Relaxed surfaces of Pd9Te4 (P21/c)

Miller indices refer to the conventional cell with roughly a = 7.5 Å, b = 13.9 Å, c = 8.8 Å, beta = 92.0°. A slab's termination, or an adsorbate's site, needn't be the most stable one. Unless it was free, the lattice is the bulk crystal's, which may come from another functional.

A (10-1) slab (72 Pd and 32 Te atoms), relaxed in RPBE with the first 40 atoms held:
104
Lattice="11.729 0 0 0 14.3136 0 0 0 25.905" pbc="T T F"
Pd 1.697 2.159 10.683
Pd 1.839 8.05 10.897
Te 4.599 7.082 11.048
Pd 6.96 9.05 11.149
Te 1.668 10.91 11.127
Pd 10.841 12.288 11.145
Pd 11.148 6.478 11.461
Pd 1.932 13.634 11.477
Pd 6.12 1.894 11.789
Te 11.412 3.753 11.811
Pd 2.24 5.131 11.793
Te 8.481 14.239 11.89
Pd 11.242 0.893 12.041
Pd 8.934 2.547 12.331
Pd 11.383 9.316 12.255
Te 8.471 7.095 12.355
Pd 8.15 11.547 12.374
Pd 6.941 4.719 12.663
Te 5.488 10.709 12.795
Pd 5.957 13.394 12.831
Pd 3.664 0.92 13.074
Te 4.134 3.605 13.11
Pd 2.68 9.595 13.242
Pd 1.471 2.767 13.531
Te 1.15 7.218 13.55
Pd 9.967 4.998 13.65
Pd 0.687 11.767 13.574
Pd 10.108 13.421 13.864
Te 1.14 0.074 14.015
Pd 7.382 9.182 14.112
Te 9.938 10.56 14.094
Pd 3.501 12.42 14.116
Pd 7.689 0.679 14.428
Pd 10.202 7.836 14.444
Pd 10.509 2.026 14.76
Te 7.953 3.403 14.778
Pd 2.661 5.263 14.756
Te 5.022 7.231 14.857
Pd 7.783 6.264 15.008
Pd 7.924 12.155 15.222
Te 7.151 0.527 6.845
Te 10.651 3.279 7.23
Pd 8.031 2.893 7.595
Te 7.617 6.998 7.636
Te 4.8 10.687 7.749
Pd 9.753 0.64 7.763
Pd 5.302 13.369 7.998
Pd 5.926 4.866 8.069
Pd 8.025 12.63 8.166
Pd 10.806 12.364 8.284
Pd 7.154 9.679 8.368
Pd 2.641 9.192 8.459
Te 3.112 3.348 8.62
Pd 9.414 5.206 8.644
Pd 5.171 7.793 8.57
Pd 2.823 0.569 8.725
Pd 5.532 1.898 8.739
Te 0.285 7.206 8.876
Pd 2.984 6.075 9.141
Pd 0.623 4.54 9.224
Te 0.18 0.155 9.364
Pd 3.247 12.085 9.399
Pd 9.358 8.021 9.514
Pd 11.634 9.841 9.46
Pd 10.331 2.517 9.774
Te 9.11 10.789 9.762
Te 7.466 3.537 10.115
Pd 7.114 6.26 10.232
Pd 6.135 11.754 10.21
Pd 4.772 4.224 10.569
Te 4.626 14.186 10.565
Pd 4.184 9.683 10.712
Pd 5.437 4.631 15.192
Te 4.995 0.128 15.34
Pd 4.849 10.09 15.336
Pd 3.486 2.56 15.695
Pd 2.507 8.054 15.673
Te 2.155 10.777 15.79
Te 0.511 3.525 16.143
Pd 11.019 11.796 16.131
Pd 9.716 4.473 16.445
Pd 0.263 6.293 16.391
Pd 6.374 2.228 16.506
Te 9.441 14.158 16.541
Pd 8.998 9.773 16.681
Pd 6.637 8.239 16.764
Te 9.336 7.108 17.029
Pd 4.089 12.416 17.166
Pd 6.798 13.745 17.18
Pd 4.45 6.521 17.335
Pd 0.207 9.108 17.261
Te 6.509 10.966 17.285
Pd 6.98 5.121 17.446
Pd 2.467 4.635 17.537
Pd 10.544 1.95 17.621
Pd 1.596 1.683 17.739
Pd 3.695 9.447 17.836
Pd 4.319 0.944 17.907
Pd 11.597 13.674 18.142
Te 4.821 3.626 18.156
Te 2.004 7.316 18.269
Pd 1.59 11.42 18.31
Te 10.699 11.035 18.675
Te 2.47 13.787 19.06

A (10-1) slab (72 Pd and 32 Te atoms), relaxed in RPBE with the first 52 atoms held:
104
Lattice="11.729 0 0 0 14.3136 0 0 0 25.905" pbc="T T F"
Te 7.151 0.527 5.595
Te 10.651 3.279 5.98
Pd 8.031 2.893 6.345
Te 7.617 6.998 6.386
Pd 9.753 0.64 6.513
Te 4.8 10.687 6.499
Pd 5.302 13.369 6.748
Pd 5.926 4.866 6.819
Pd 8.025 12.63 6.916
Pd 10.806 12.364 7.034
Pd 7.154 9.679 7.118
Pd 2.641 9.192 7.209
Pd 5.171 7.793 7.32
Te 3.112 3.348 7.37
Pd 9.414 5.206 7.394
Pd 2.823 0.569 7.475
Pd 5.532 1.898 7.489
Te 0.285 7.206 7.626
Pd 2.984 6.075 7.891
Pd 0.623 4.54 7.974
Te 0.18 0.155 8.114
Pd 3.247 12.085 8.149
Pd 11.634 9.841 8.21
Pd 9.358 8.021 8.264
Pd 10.331 2.517 8.524
Te 9.11 10.789 8.512
Te 7.466 3.537 8.865
Pd 7.114 6.26 8.982
Pd 6.135 11.754 8.96
Pd 4.772 4.224 9.319
Te 4.626 14.186 9.315
Pd 1.697 2.159 9.433
Pd 4.184 9.683 9.462
Pd 1.839 8.05 9.647
Te 4.599 7.082 9.798
Pd 6.96 9.05 9.899
Te 1.668 10.91 9.877
Pd 10.841 12.288 9.895
Pd 11.148 6.478 10.211
Pd 1.932 13.634 10.227
Pd 6.12 1.894 10.539
Pd 2.24 5.131 10.543
Te 11.412 3.753 10.561
Te 8.481 14.239 10.64
Pd 11.242 0.893 10.791
Pd 11.383 9.316 11.005
Pd 8.934 2.547 11.081
Te 8.471 7.095 11.105
Pd 8.15 11.547 11.124
Pd 6.941 4.719 11.413
Te 5.488 10.709 11.545
Pd 5.957 13.394 11.581
Pd 3.631 0.974 11.823
Te 4.072 3.624 11.882
Pd 2.753 9.623 12.02
Te 1.15 7.232 12.244
Pd 9.912 5.036 12.319
Pd 0.679 11.758 12.297
Pd 1.375 2.793 12.421
Pd 10.014 13.353 12.659
Te 1.14 0.042 12.762
Pd 7.441 9.141 12.818
Pd 3.469 12.494 12.776
Te 9.894 10.452 12.863
Pd 7.646 0.667 13.169
Pd 10.396 1.983 13.456
Te 7.957 3.4 13.524
Pd 2.518 5.257 13.52
Pd 10.468 7.773 13.465
Te 5.16 7.379 13.559
Pd 7.827 6.402 13.702
Pd 5.414 4.727 13.878
Pd 7.677 11.81 13.984
Te 4.988 0.154 14.081
Pd 4.946 10.23 14.072
Pd 3.494 2.57 14.424
Pd 2.544 8.02 14.379
Te 2.2 10.773 14.503
Te 0.489 3.499 14.93
Pd 10.968 11.746 14.859
Pd 9.738 4.476 15.119
Pd 6.338 2.273 15.217
Pd 0.302 6.229 15.339
Te 9.438 14.079 15.253
Pd 9.063 9.677 15.503
Pd 6.64 8.279 15.577
Pd 6.836 13.708 15.847
Te 9.299 7.024 15.89
Pd 0.309 9.117 15.936
Pd 4.127 12.452 15.895
Pd 4.448 6.465 15.963
Pd 7.04 5.132 16.105
Te 6.477 10.931 16.229
Pd 10.548 1.877 16.316
Pd 2.495 4.572 16.318
Pd 1.61 1.665 16.49
Pd 3.79 9.465 16.516
Pd 4.337 0.977 16.655
Pd 11.639 13.622 16.837
Te 4.882 3.664 16.943
Te 2.113 7.327 17.015
Pd 1.668 11.406 17.045
Te 10.786 10.994 17.417
Te 2.497 13.789 17.804

A (10-1) slab with O2H added as an adsorbate (1 H, 2 O, 72 Pd and 32 Te atoms), relaxed in RPBE with the first 52 atoms held:
107
Lattice="11.729 0 0 0 14.3136 0 0 0 25.905" pbc="T T F"
Te 7.151 0.527 5.595
Te 10.651 3.279 5.98
Pd 8.031 2.893 6.345
Te 7.617 6.998 6.386
Pd 9.753 0.64 6.513
Te 4.8 10.687 6.499
Pd 5.302 13.369 6.748
Pd 5.926 4.866 6.819
Pd 8.025 12.63 6.916
Pd 10.806 12.364 7.034
Pd 7.154 9.679 7.118
Pd 2.641 9.192 7.209
Pd 5.171 7.793 7.32
Te 3.112 3.348 7.37
Pd 9.414 5.206 7.394
Pd 2.823 0.569 7.475
Pd 5.532 1.898 7.489
Te 0.285 7.206 7.626
Pd 2.984 6.075 7.891
Pd 0.623 4.54 7.974
Te 0.18 0.155 8.114
Pd 3.247 12.085 8.149
Pd 11.634 9.841 8.21
Pd 9.358 8.021 8.264
Pd 10.331 2.517 8.524
Te 9.11 10.789 8.512
Te 7.466 3.537 8.865
Pd 7.114 6.26 8.982
Pd 6.135 11.754 8.96
Pd 4.772 4.224 9.319
Te 4.626 14.186 9.315
Pd 1.697 2.159 9.433
Pd 4.184 9.683 9.462
Pd 1.839 8.05 9.647
Te 4.599 7.082 9.798
Pd 6.96 9.05 9.899
Te 1.668 10.91 9.877
Pd 10.841 12.288 9.895
Pd 11.148 6.478 10.211
Pd 1.932 13.634 10.227
Pd 6.12 1.894 10.539
Pd 2.24 5.131 10.543
Te 11.412 3.753 10.561
Te 8.481 14.239 10.64
Pd 11.242 0.893 10.791
Pd 11.383 9.316 11.005
Pd 8.934 2.547 11.081
Te 8.471 7.095 11.105
Pd 8.15 11.547 11.124
Pd 6.941 4.719 11.413
Te 5.488 10.709 11.545
Pd 5.957 13.394 11.581
Pd 3.62 0.978 11.833
Te 4.078 3.622 11.887
Pd 2.755 9.62 12.011
Te 1.186 7.229 12.238
Pd 0.691 11.759 12.292
Pd 1.345 2.803 12.438
Pd 9.963 4.991 12.415
Pd 10.02 13.352 12.651
Te 1.148 0.048 12.761
Pd 7.462 9.101 12.82
Te 9.902 10.498 12.85
Pd 3.469 12.478 12.764
Pd 7.661 0.674 13.151
Pd 10.401 7.764 13.272
Pd 10.373 1.951 13.506
Te 7.954 3.431 13.531
Pd 2.55 5.268 13.491
Te 5.236 7.366 13.613
Pd 7.851 6.357 13.832
Pd 5.436 4.721 13.903
Pd 7.585 11.833 13.917
Te 4.989 0.11 14.057
Pd 4.953 10.203 14.068
Pd 3.454 2.611 14.443
Pd 2.577 8.03 14.381
Te 2.208 10.758 14.488
Pd 11.017 11.772 14.848
Te 0.431 3.471 14.946
Pd 6.264 2.222 15.153
Pd 0.307 6.244 15.171
Te 9.475 14.122 15.233
Pd 9.676 4.512 15.271
Pd 9.003 9.835 15.49
Pd 6.682 8.283 15.625
Te 9.525 7.247 15.791
Pd 6.856 13.711 15.825
Pd 4.113 12.407 15.879
Pd 4.49 6.448 15.984
Pd 0.207 9.07 15.958
Pd 6.921 4.871 16.245
Te 6.471 10.947 16.228
Pd 2.431 4.634 16.276
Pd 10.452 1.927 16.423
Pd 1.581 1.675 16.489
Pd 3.814 9.437 16.532
Pd 4.279 0.878 16.599
Pd 11.636 13.652 16.829
Te 4.705 3.532 16.931
Te 2.097 7.314 16.978
Pd 1.633 11.371 17.005
O 8.69 4.452 17.415
Te 10.754 11.024 17.41
Te 2.457 13.748 17.816
O 8.809 3.077 17.997
H 9.177 3.309 18.873

A (10-1) slab with O2H added as an adsorbate (1 H, 2 O, 72 Pd and 32 Te atoms), relaxed in RPBE with the first 52 atoms held:
107
Lattice="11.729 0 0 0 14.3136 0 0 0 25.905" pbc="T T F"
Te 7.151 0.527 5.595
Te 10.651 3.279 5.98
Pd 8.031 2.893 6.345
Te 7.617 6.998 6.386
Pd 9.753 0.64 6.513
Te 4.8 10.687 6.499
Pd 5.302 13.369 6.748
Pd 5.926 4.866 6.819
Pd 8.025 12.63 6.916
Pd 10.806 12.364 7.034
Pd 7.154 9.679 7.118
Pd 2.641 9.192 7.209
Pd 5.171 7.793 7.32
Te 3.112 3.348 7.37
Pd 9.414 5.206 7.394
Pd 2.823 0.569 7.475
Pd 5.532 1.898 7.489
Te 0.285 7.206 7.626
Pd 2.984 6.075 7.891
Pd 0.623 4.54 7.974
Te 0.18 0.155 8.114
Pd 3.247 12.085 8.149
Pd 11.634 9.841 8.21
Pd 9.358 8.021 8.264
Pd 10.331 2.517 8.524
Te 9.11 10.789 8.512
Te 7.466 3.537 8.865
Pd 7.114 6.26 8.982
Pd 6.135 11.754 8.96
Pd 4.772 4.224 9.319
Te 4.626 14.186 9.315
Pd 1.697 2.159 9.433
Pd 4.184 9.683 9.462
Pd 1.839 8.05 9.647
Te 4.599 7.082 9.798
Pd 6.96 9.05 9.899
Te 1.668 10.91 9.877
Pd 10.841 12.288 9.895
Pd 11.148 6.478 10.211
Pd 1.932 13.634 10.227
Pd 6.12 1.894 10.539
Pd 2.24 5.131 10.543
Te 11.412 3.753 10.561
Te 8.481 14.239 10.64
Pd 11.242 0.893 10.791
Pd 11.383 9.316 11.005
Pd 8.934 2.547 11.081
Te 8.471 7.095 11.105
Pd 8.15 11.547 11.124
Pd 6.941 4.719 11.413
Te 5.488 10.709 11.545
Pd 5.957 13.394 11.581
Te 4.035 3.566 11.866
Pd 3.685 0.914 11.962
Pd 2.703 9.595 12.006
Te 1.146 7.223 12.245
Pd 9.941 5.027 12.344
Pd 0.692 11.776 12.29
Pd 1.369 2.803 12.433
Pd 10.035 13.299 12.612
Te 1.206 0.063 12.754
Te 9.875 10.46 12.842
Pd 3.488 12.426 12.781
Pd 7.426 9.181 12.852
Pd 7.73 0.638 13.158
Pd 10.438 7.785 13.422
Pd 10.415 1.962 13.484
Te 7.953 3.417 13.511
Pd 2.515 5.283 13.512
Te 5.15 7.353 13.532
Pd 7.817 6.382 13.686
Pd 5.367 4.716 13.811
Pd 4.838 10.069 14.041
Pd 7.075 11.982 14.026
Te 5.194 14.198 14.159
Pd 2.488 8.054 14.404
Pd 3.414 2.655 14.48
Te 2.131 10.758 14.495
Pd 10.976 11.727 14.843
Te 0.448 3.426 15.002
Pd 6.225 2.288 15.061
Te 9.674 14.152 15.145
Pd 9.691 4.494 15.156
Pd 0.269 6.196 15.267
Pd 8.928 9.802 15.445
Pd 6.662 8.158 15.594
Te 9.325 7.094 15.838
Pd 4.395 6.462 15.929
Pd 0.164 9.06 15.936
Pd 4.104 12.319 15.893
Pd 7.186 14.081 16.031
Pd 6.939 5.073 16.056
Pd 2.415 4.62 16.341
Te 6.379 10.726 16.281
Pd 4.337 0.854 16.54
Pd 1.64 1.635 16.541
Pd 10.502 1.97 16.492
Pd 3.836 9.384 16.571
Pd 0.016 13.599 16.771
Te 4.779 3.593 16.866
Te 2.035 7.31 17.011
Pd 1.64 11.293 17.052
Te 10.728 10.997 17.388
H 7.939 2.309 17.647
Te 2.551 13.686 17.806
O 7.81 0.406 17.912
O 8.606 1.638 17.905

A (10-1) slab with O2H added as an adsorbate (1 H, 2 O, 72 Pd and 32 Te atoms), relaxed in RPBE with the first 52 atoms held:
107
Lattice="11.729 0 0 0 14.3136 0 0 0 25.905" pbc="T T F"
Te 7.151 0.527 5.595
Te 10.651 3.279 5.98
Pd 8.031 2.893 6.345
Te 7.617 6.998 6.386
Pd 9.753 0.64 6.513
Te 4.8 10.687 6.499
Pd 5.302 13.369 6.748
Pd 5.926 4.866 6.819
Pd 8.025 12.63 6.916
Pd 10.806 12.364 7.034
Pd 7.154 9.679 7.118
Pd 2.641 9.192 7.209
Pd 5.171 7.793 7.32
Te 3.112 3.348 7.37
Pd 9.414 5.206 7.394
Pd 2.823 0.569 7.475
Pd 5.532 1.898 7.489
Te 0.285 7.206 7.626
Pd 2.984 6.075 7.891
Pd 0.623 4.54 7.974
Te 0.18 0.155 8.114
Pd 3.247 12.085 8.149
Pd 11.634 9.841 8.21
Pd 9.358 8.021 8.264
Pd 10.331 2.517 8.524
Te 9.11 10.789 8.512
Te 7.466 3.537 8.865
Pd 7.114 6.26 8.982
Pd 6.135 11.754 8.96
Pd 4.772 4.224 9.319
Te 4.626 14.186 9.315
Pd 1.697 2.159 9.433
Pd 4.184 9.683 9.462
Pd 1.839 8.05 9.647
Te 4.599 7.082 9.798
Pd 6.96 9.05 9.899
Te 1.668 10.91 9.877
Pd 10.841 12.288 9.895
Pd 11.148 6.478 10.211
Pd 1.932 13.634 10.227
Pd 6.12 1.894 10.539
Pd 2.24 5.131 10.543
Te 11.412 3.753 10.561
Te 8.481 14.239 10.64
Pd 11.242 0.893 10.791
Pd 11.383 9.316 11.005
Pd 8.934 2.547 11.081
Te 8.471 7.095 11.105
Pd 8.15 11.547 11.124
Pd 6.941 4.719 11.413
Te 5.488 10.709 11.545
Pd 5.957 13.394 11.581
Te 4.092 3.532 11.853
Pd 2.697 9.593 12.015
Pd 3.668 0.857 12.12
Pd 1.49 2.8 12.319
Pd 9.864 5.001 12.271
Te 1.165 7.223 12.258
Pd 0.67 11.788 12.284
Pd 3.49 12.354 12.745
Te 1.032 0.069 12.801
Pd 7.501 9.204 12.836
Te 9.932 10.492 12.844
Pd 9.994 13.348 12.781
Pd 7.717 0.742 13.094
Pd 10.597 2.134 13.299
Pd 10.413 7.698 13.306
Pd 2.511 5.259 13.483
Te 5.173 7.327 13.532
Te 7.909 3.408 13.621
Pd 7.806 6.399 13.644
Pd 5.382 4.674 13.874
Pd 4.926 10.01 14.039
Te 5.276 14.129 14.172
Pd 7.316 11.814 14.278
Pd 2.625 7.968 14.391
Te 2.144 10.719 14.499
Pd 3.407 2.724 14.593
Pd 2.694 0.066 14.893
Te 0.632 3.39 14.934
Pd 11.133 11.633 14.908
Pd 9.902 4.43 15.039
Pd 6.174 2.095 15.22
Pd 0.3 6.28 15.257
Pd 9.173 9.581 15.35
Pd 11.723 0.817 15.542
Pd 6.77 8.211 15.54
Te 9.12 13.574 15.463
Pd 9.019 1.805 15.599
Te 9.377 6.92 15.827
Pd 4.043 12.163 15.847
Pd 0.458 9.029 15.949
Pd 7.203 4.968 16.002
Pd 4.568 6.507 16.033
Pd 2.447 4.774 16.29
Te 6.202 10.639 16.479
Pd 6.625 13.368 16.52
Pd 3.703 9.424 16.598
Te 4.877 3.841 16.75
Te 2.14 7.278 17.121
Pd 1.519 11.408 17.101
Pd 10.96 13.11 17.328
Te 1.753 14.006 17.311
Te 10.66 10.517 17.496
O 5.967 0.078 18.164
O 6.727 14.008 19.33
H 7.337 0.454 19.422
